Relaxed point defects in Th3SiC (Cmcm)

Each is one defect in a periodic cell, named by the atoms that it adds and removes. Nearby atoms may have rearranged, and its site needn't be the most stable one. Unless it was free, the lattice is the bulk crystal's, which may come from another functional.

One interstitial He atom (C4HeSi4Th12), relaxed in r2SCAN with the lattice free:
21
Lattice="-1.9838 -6.2105 -0.0347 0.012 -12.3694 9.898 -9.9615 18.5343 -19.8329" pbc="T T T"
Th -9.935 10.69 -15.472
Th -9.971 5.419 -12.459
Si -9.931 9.206 -12.488
Th -7.867 7.781 -10.552
C -9.935 6.115 -9.946
Th -7.973 4.49 -9.457
Th -7.967 0.766 -7.52
Si -5.975 3.096 -7.481
Th -5.98 -1.681 -5.583
C -7.947 -0.001 -5.028
Th -5.974 1.649 -4.502
Si -5.987 -3.102 -2.616
Th -3.955 -0.82 -2.559
Th -4.085 -4.513 -0.699
C -5.947 -6.161 -0.119
He -1.998 -3.846 0.441
Th -3.949 -7.699 0.488
Si -1.975 -9.253 2.439
Th -1.967 -5.461 2.489
C -3.97 -12.421 4.87
Th -1.974 -10.732 5.408
